Relaxed structures: Nb5MoSn2

In Nb5MoSn2, every Mo atom was replaced by V, Ta or W. Each began in the structure of Nb5MoSn2, and the atoms and the lattice relaxed within its symmetry.

Nb5MoSn2 (P-4m2), relaxed in r2SCAN+SOC:
{"group": "P-4m2", "cell": {"a": 5.258, "c": 5.277}, "sites": [["Mo", "1d", 0, 0, 0.5], ["Nb", "1a", 0, 0, 0], ["Nb", "4k", 0.2485, 0.5, 0.7482], ["Sn", "2g", 0, 0.5, 0.2501]]}

Nb5VSn2 (P-4m2), relaxed in r2SCAN+SOC:
{"group": "P-4m2", "cell": {"a": 5.254, "c": 5.251}, "sites": [["Nb", "1a", 0, 0, 0], ["Nb", "4k", 0.2484, 0.5, 0.7537], ["Sn", "2g", 0, 0.5, 0.2567], ["V", "1d", 0, 0, 0.5]]}

Nb5TaSn2 (P-4m2), relaxed in PBEsol:
{"group": "P-4m2", "cell": {"a": 5.224, "c": 5.331}, "sites": [["Nb", "1a", 0, 0, 0], ["Nb", "4k", 0.242, 0.5, 0.7479], ["Sn", "2g", 0, 0.5, 0.248], ["Ta", "1d", 0, 0, 0.5]]}

Nb5TaSn2 (P-4m2), relaxed in r2SCAN+SOC:
{"group": "P-4m2", "cell": {"a": 5.267, "c": 5.373}, "sites": [["Nb", "1a", 0, 0, 0], ["Nb", "4k", 0.2429, 0.5, 0.748], ["Sn", "2g", 0, 0.5, 0.2483], ["Ta", "1d", 0, 0, 0.5]]}

Nb5WSn2 (P-4m2), relaxed in r2SCAN+SOC:
{"group": "P-4m2", "cell": {"a": 5.248, "c": 5.301}, "sites": [["Nb", "1a", 0, 0, 0], ["Nb", "4k", 0.2472, 0.5, 0.746], ["Sn", "2g", 0, 0.5, 0.2478], ["W", "1d", 0, 0, 0.5]]}
